Relaxed structures: amorphous As19Se81

A learned potential made each cell by melting and quenching, and set its density. DFT then relaxed only the atoms.

A cell of the glass (As16Se66), relaxed in r2SCAN-D3:
82
Lattice="13.6845 0 0 0 13.6845 0 0 0 13.6845" pbc="T T T"
As 10.911 4.476 0.024
As 0.173 2.262 0.218
Se 2.685 6.129 0.344
As 9.203 11.067 0.434
As 12.952 10.582 0.782
Se 5.259 9.175 0.901
Se 9.428 8.616 1.076
Se 8.929 2.118 1.254
Se 10.932 0.605 1.429
Se 12.858 4.086 1.4
As 3.452 10.744 1.468
Se 7.161 4.206 1.635
Se 0.493 12.478 1.745
Se 0.547 8.777 1.788
Se 4.551 12.887 1.783
Se 1.82 1.85 1.954
Se 8.127 11.776 2.492
Se 2.389 4.075 2.672
Se 8.697 5.31 2.918
Se 5.532 7.919 2.87
As 8.601 1.65 3.595
Se 6.202 2.033 3.563
Se 11.801 6.631 3.552
Se 3.36 8.062 3.703
Se 12.839 8.747 3.722
Se 3.403 10.415 3.84
Se 9.516 10.553 4.003
Se 0.232 12.016 3.997
Se 8.577 8.49 4.304
Se 9.452 3.671 4.526
Se 11.958 13.281 4.572
Se 3.403 3.664 4.679
Se 13.381 3.444 4.84
Se 5.824 0.2 5.032
As 12.546 5.629 5.655
Se 0.985 6.734 5.891
As 1.565 3.112 6.251
Se 12.645 0.679 6.53
Se 4.329 9.028 6.78
Se 5.159 1.585 6.919
As 8.016 8.336 6.936
Se 8.844 6.061 6.97
Se 5.791 7.227 7.055
Se 6.887 11.41 7.114
Se 10.509 9.511 7.311
Se 9.545 13.224 7.307
Se 1.464 5.159 7.558
As 11.801 12.469 7.8
Se 11.764 7.761 8.172
Se 5.002 10.628 8.344
Se 2.098 13.357 8.388
Se 11.055 4.054 8.454
Se 4.479 0.348 8.698
As 8.376 11.946 8.949
Se 0.559 9.903 9.048
As 10.025 6.195 9.051
Se 13.533 2.102 9.293
Se 8.392 8.674 9.478
Se 2.242 11.371 9.745
Se 3.215 6.908 9.809
Se 7.571 0.275 10.084
Se 12.074 13.144 10.102
As 12.519 4.007 10.367
Se 6.709 5.382 10.401
Se 10.985 11.104 10.697
Se 1.717 1.726 10.789
As 4.347 4.982 10.768
Se 6.722 7.735 10.77
As 12.881 9.628 11.051
Se 3.574 8.55 11.439
Se 4.543 12.494 11.855
Se 11.158 2.813 11.973
As 6.834 13.196 12.235
Se 1.527 3.498 12.291
Se 7.6 10.903 12.349
Se 0.527 11.08 12.448
Se 11.683 6.54 12.607
Se 9.539 7.5 12.74
Se 1.79 8.108 12.852
Se 4.731 5.771 13.022
Se 10.69 12.958 13.283
Se 3.612 0.211 13.567

A cell of the glass (As14Se63), relaxed in r2SCAN-D3:
77
Lattice="13.4121 0 0 0 13.4121 0 0 0 13.4121" pbc="T T T"
Se 6.355 12.998 0.044
Se 0.213 6.752 0.395
Se 9.855 3.748 0.682
Se 5.192 6.012 0.73
Se 1.201 10.076 0.736
Se 7.796 2.633 0.94
Se 7.415 6.63 1.009
As 7.162 9.036 1.121
Se 1.805 13.37 1.086
Se 11.581 7.596 1.204
Se 1.924 7.902 1.481
Se 9.207 12.191 1.534
Se 11.542 2.483 1.708
Se 11.542 11.743 1.948
Se 3.195 1.547 2.236
As 2.525 11.41 2.24
Se 5.217 9.202 2.598
Se 5.171 0.404 2.819
Se 4.424 5.685 3.009
Se 10.683 6.367 2.985
Se 8.222 12.446 3.629
Se 1.309 3.873 3.937
As 11.314 2.959 4.106
Se 8.104 4.432 4.069
Se 5.525 7.45 4.119
Se 12.301 0.775 4.386
Se 8.971 2.335 4.393
Se 7.878 10.246 4.38
Se 1.386 11.583 4.406
Se 11.466 7.507 4.925
As 1.262 6.073 4.993
Se 2.706 9.681 5.072
As 4.466 0.443 5.156
Se 4.612 2.8 5.534
As 2.292 3.046 5.998
Se 12.585 5.905 6.196
Se 9.478 10.228 6.166
Se 6.501 13.222 6.231
Se 7.457 5.135 6.38
Se 12.797 0.711 6.675
Se 8.821 8.098 6.741
Se 2.659 5.299 6.795
Se 1.6 8.695 6.863
As 5.073 11.628 7.368
Se 10.796 13.11 7.427
Se 7.538 3.137 7.466
Se 6.573 8.438 7.675
Se 9.892 3.277 8.005
Se 11.929 10.183 8.626
Se 3.103 8.992 8.707
As 1.994 12.187 8.699
Se 6.688 10.459 8.786
Se 12.852 3.421 8.976
Se 4.156 13.223 8.977
As 10.281 1.268 9.227
As 10.967 6.57 9.153
Se 7.996 0.42 9.344
Se 12.666 8.211 9.654
Se 0.46 0.087 10.043
As 1.355 2.329 10.131
As 4.707 4.152 10.22
Se 2.078 10.372 10.295
Se 10.288 10.879 10.274
Se 12.161 5.009 10.613
Se 7.267 2.057 10.842
Se 2.739 5.429 10.883
Se 8.3 5.201 11.007
Se 6.045 6.018 10.978
Se 9.493 7.233 10.958
Se 6.661 11.339 11.73
Se 4.392 2.673 12.137
Se 11.261 10.341 12.255
Se 0.666 2.724 12.38
As 8.229 0.922 12.761
Se 5.573 9.567 12.781
As 2.612 4.102 12.92
Se 12.195 12.366 13.245

A cell of the glass (As16Se66), relaxed in r2SCAN-D3:
82
Lattice="13.6845 0 0 0 13.6845 0 0 0 13.6845" pbc="T T T"
Se 9.331 9.305 0.393
As 4.106 1.917 0.463
Se 10.284 7.107 0.573
Se 2.966 7.51 0.81
Se 12.88 3.186 0.874
Se 10.64 3.939 0.924
Se 4.18 12.176 1.037
Se 12.464 7.443 1.236
Se 4.937 3.928 1.482
Se 7.307 9.372 1.552
Se 8.039 13.595 1.722
Se 11.543 0.491 1.787
As 7.263 3.467 1.948
Se 10.049 12.349 1.886
Se 0.593 12.396 2.146
Se 4.833 0.42 2.252
Se 2.626 11.063 2.335
Se 7.432 5.823 2.526
Se 12.777 10.652 2.555
Se 0.395 4.097 2.798
Se 1.712 2.352 3.494
Se 7.571 10.61 3.534
Se 10.706 1.796 3.578
Se 12.4 6.985 3.62
As 8.538 0.685 3.948
Se 7.103 2.581 4.195
Se 9.013 5.601 4.29
Se 10.254 7.583 4.25
Se 4.669 8.804 4.341
Se 12.326 10.424 4.826
As 6.827 9.141 5.294
Se 10.723 12.178 5.293
Se 0.578 1.241 5.369
Se 1.693 12.918 5.407
As 4.023 4.471 5.483
Se 2.334 6.218 5.484
Se 5.488 12.864 5.589
Se 11.77 3.939 6.067
Se 6.112 5.517 6.153
As 3.801 7.89 6.388
Se 2.218 9.664 6.694
Se 6.522 11.075 6.744
Se 3.573 13.297 6.853
Se 11.862 6.109 7.036
Se 10.173 2.85 7.366
Se 3.32 3.425 7.534
Se 10.836 12.329 7.582
Se 5.351 2.275 7.814
Se 12.669 0.028 8.191
Se 13.089 9.488 8.22
As 6.073 5.823 8.545
Se 8.381 6.54 8.503
Se 1.039 5.096 8.926
As 1.635 8.926 8.935
As 11.616 1.999 9.103
Se 12.426 5.691 9.236
Se 6.413 3.567 9.447
Se 6.318 13.223 9.466
Se 6.05 9.46 9.629
Se 1.936 1.644 9.875
Se 9.601 1.121 10.087
Se 11.762 9.117 10.123
As 7.639 11.31 10.154
Se 2.039 10.887 10.279
As 8.66 7.124 10.803
As 1.171 3.719 10.882
Se 11.04 11.182 10.961
Se 6.48 8.026 11.409
As 5.278 13.144 11.658
Se 3.177 4.639 11.844
Se 1.791 0.469 11.903
Se 3.344 9.842 11.917
Se 0.539 7.42 11.964
Se 8.139 5.093 12.062
As 10.394 4.226 12.174
Se 9.945 1.868 12.298
Se 13.173 0.316 12.37
Se 7.142 11.773 12.444
Se 5.879 1.63 12.513
Se 12.547 11.777 12.689
As 1.654 5.799 13.385
As 1.56 9.143 13.393

A cell of the glass (As16Se67), relaxed in r2SCAN-D3:
83
Lattice="13.742 0 0 0 13.742 0 0 0 13.742" pbc="T T T"
Se 6.528 0.44 0.021
Se 7.008 9.089 0.321
Se 10.032 11.973 0.317
As 1.182 2.667 0.432
Se 7.642 2.481 0.722
Se 13.344 4.468 0.743
Se 4.833 3.589 0.757
As 11.294 3.231 0.851
As 12.186 0.944 1.292
Se 3.627 12.762 1.378
Se 2.716 4.103 1.614
Se 9.98 0.093 1.757
As 13.088 11.035 1.815
Se 1.494 10.021 2.086
As 5.506 0.304 2.171
Se 7.685 5.535 2.269
Se 11.909 8.972 2.314
Se 9.617 9.594 2.494
Se 7.027 12.363 3.002
Se 4.442 7.35 3.18
Se 12.962 1.644 3.458
Se 5.239 9.566 3.457
Se 1.051 0.258 3.554
Se 9.101 4.273 3.639
Se 11.104 5.476 3.685
As 6.352 6.281 4.133
Se 2.199 10.88 4.244
Se 8.766 8.355 4.303
Se 5.03 4.283 4.589
Se 0.659 4.592 4.55
Se 0.378 12.102 4.951
Se 10.865 12.896 5.086
Se 0.582 7.995 5.297
Se 7.105 12.897 5.269
Se 9.01 0.539 5.454
As 2.184 3.154 5.736
Se 5.542 9.815 5.763
Se 11.263 5.95 6
As 8.026 9.717 6.158
As 13.674 5.945 6.379
As 4.932 5.372 6.743
As 2.406 0.041 6.949
Se 0.712 1.785 7.052
Se 13.712 9.267 7.146
Se 11.387 9.762 7.119
Se 11.422 12.087 7.239
Se 8.217 7.609 7.336
Se 6.44 3.586 7.4
Se 2.829 4.546 7.578
Se 10.658 3.069 7.894
Se 4.156 0.782 8.489
Se 1.384 12.422 8.627
As 7.924 0.786 8.73
Se 8.075 12.092 8.931
Se 6.545 7.84 9.02
Se 12.257 4.273 9.084
Se 10.234 1.19 9.306
Se 7.19 3.984 9.578
Se 11.49 6.463 9.642
Se 4.602 10.937 9.628
Se 1.154 6.902 9.77
Se 2.663 9.56 9.853
As 3.269 12.961 10.079
Se 0.889 1.685 10.568
Se 4.991 4.219 10.65
Se 6.774 0.834 10.852
Se 7.723 7.171 10.911
As 3.107 7.512 11.038
As 7.447 12.283 11.252
Se 13.14 0.48 11.832
As 0.338 5.876 11.84
Se 9.832 12.516 11.796
Se 11.766 6.77 11.934
Se 2.336 2.886 12.088
Se 8.333 9.101 12.117
Se 10.693 2.712 12.358
Se 0.897 12.414 12.601
Se 8.492 3.611 12.676
Se 5.364 5.154 12.749
Se 1.83 7.274 13.118
Se 4.347 11.751 13.119
Se 13.358 10.588 13.153
Se 4.754 9.469 13.555

A cell of the glass (As14Se63), relaxed in r2SCAN-D3:
77
Lattice="13.4121 0 0 0 13.4121 0 0 0 13.4121" pbc="T T T"
As 12.233 7.604 0.017
Se 10.253 13.03 0.136
Se 0.524 5.95 0.579
Se 9.88 5.469 0.829
As 2.17 8.798 0.942
Se 3.063 11.01 1.335
As 9.145 3.203 1.433
Se 6.191 6.957 1.717
Se 10.933 11.655 1.897
Se 2.362 1.399 1.999
Se 4.121 5.777 2.108
Se 8.994 8.609 2.177
Se 7.071 3.66 2.526
As 12.492 13.332 2.64
Se 12.679 3.616 2.677
Se 1.625 3.488 2.8
Se 9.785 6.478 2.957
Se 12.906 7.743 3.326
Se 1.704 8.586 3.326
As 6.117 10.703 3.66
Se 3.487 0.577 3.901
Se 10.737 0.797 4.024
Se 0.404 11.872 4.034
Se 8.254 9.65 4.143
Se 4.031 6.19 4.394
Se 7.597 2.445 4.455
Se 11.77 2.831 4.696
Se 11.805 9.237 4.79
As 1.417 0.35 5.138
Se 4.45 9.868 5.122
Se 7.153 12.477 5.058
As 4.646 4.015 5.307
As 1.279 5.284 5.833
As 8.39 4.091 6.016
Se 10.826 7.517 6.126
Se 5.409 13.389 6.309
Se 1.744 7.58 6.439
Se 6.244 4.761 6.947
Se 5.876 9.472 7.01
Se 2.424 12.712 7.028
Se 2.966 4.062 7.076
Se 9.524 10.687 7.275
Se 12.862 4.952 7.424
Se 10.466 1.23 7.501
Se 8.397 2.301 7.654
Se 0.149 9.711 8.025
Se 4.929 7.687 8.132
As 10.483 8.662 8.226
Se 0.195 2.831 8.286
Se 8.569 7.143 8.368
Se 0.456 13.089 8.359
Se 5.704 12.596 8.602
As 1.281 7.706 8.767
Se 11.669 2.129 9.346
Se 9.634 11.878 9.33
Se 3.414 8.559 9.676
Se 5.535 1.17 9.753
Se 0.588 11.256 9.782
Se 3.124 1.309 9.856
Se 7.072 4.977 10.304
As 8.669 6.745 10.742
Se 1.731 4.611 10.768
Se 6.667 10.151 10.782
Se 10.701 5.407 10.863
Se 9.06 10.226 10.856
Se 12.104 7.276 11.037
As 2.788 2.669 11.794
Se 11.829 12.471 11.84
Se 0.513 2.029 12.337
Se 6.534 3.998 12.335
Se 2.251 6.194 12.41
Se 8.297 2.476 12.715
Se 4.117 11.331 12.667
Se 0.457 13.097 12.804
Se 5.842 7.846 13.007
As 6.225 10.248 13.135
Se 0.154 9.595 13.303

A cell of the glass (As16Se66), relaxed in r2SCAN-D3:
82
Lattice="13.6845 0 0 0 13.6845 0 0 0 13.6845" pbc="T T T"
As 5.698 10.686 0.631
Se 9.627 2.878 0.801
Se 8.492 4.873 0.833
Se 3.769 6.945 0.997
Se 7.914 13.441 1.131
Se 9.469 11.764 1.44
Se 11.893 3.073 1.692
Se 12.195 0.788 1.783
Se 1.546 9.303 2.1
Se 4.263 11.777 2.212
Se 3.891 3.419 2.402
Se 5.522 1.782 2.563
Se 0.196 11.148 2.635
Se 4.783 7.944 2.9
Se 7.561 5.133 3.027
Se 1.024 4.398 3.295
Se 12.695 7.02 3.283
As 3.435 9.885 3.48
As 6.942 3.082 4.045
As 10.463 6.534 4.044
Se 7.558 9.88 4.039
Se 1.518 0.983 4.236
Se 8.739 1.492 4.346
Se 12.317 10.492 4.294
As 2.659 3.116 4.489
As 7.096 13.369 4.582
Se 8.812 11.684 4.882
Se 10.775 4.381 5.033
As 0.16 5.837 5.045
As 3.078 13.137 5.294
Se 12.445 12.556 5.53
Se 2.014 7.334 5.569
Se 6.127 4.119 5.848
Se 6.723 8.583 5.886
Se 10.154 7.862 6.07
Se 4.291 1.213 6.395
Se 0.499 8.623 6.758
As 5.559 10.462 6.764
Se 6.284 0.079 6.875
As 9.573 4.865 7.143
Se 1.625 12.234 7.05
Se 1.006 3.951 7.635
Se 11.449 12.224 7.613
Se 11.089 6.592 7.792
As 8.846 1.633 8.134
Se 0.649 1.699 8.077
Se 5.553 6.623 8.069
Se 3.975 9.491 8.266
Se 7.207 11.304 8.44
Se 10.626 3.21 8.558
Se 3.227 3.921 8.634
Se 3.22 11.695 8.681
Se 8.812 9.65 8.767
Se 0.76 8.159 9.115
Se 6.973 2.617 9.318
Se 12.888 11.621 9.394
Se 7.365 6.235 9.479
Se 3.692 5.973 9.576
Se 12.494 9.295 9.644
Se 9.256 13.655 9.832
Se 13.159 1.533 10.152
As 7.853 8.362 10.55
Se 9.898 7.259 11.238
As 8.081 3.243 11.314
As 1.167 3.282 11.286
Se 12.748 4.3 11.415
Se 4.335 2.145 11.591
Se 9.578 1.315 11.712
Se 2.557 12.943 11.922
Se 2.174 5.519 12.255
Se 4.289 9.879 12.536
Se 6.067 3.309 12.704
Se 13.657 6.188 12.663
Se 5.095 7.701 12.894
Se 10.672 11.643 13.03
As 13.138 0.588 13.17
Se 6.41 12.675 13.154
Se 0.818 12.247 13.327
As 3.426 0.896 13.437
Se 10.048 7.942 13.488
Se 11.681 9.611 13.584
Se 1.25 2.182 13.657
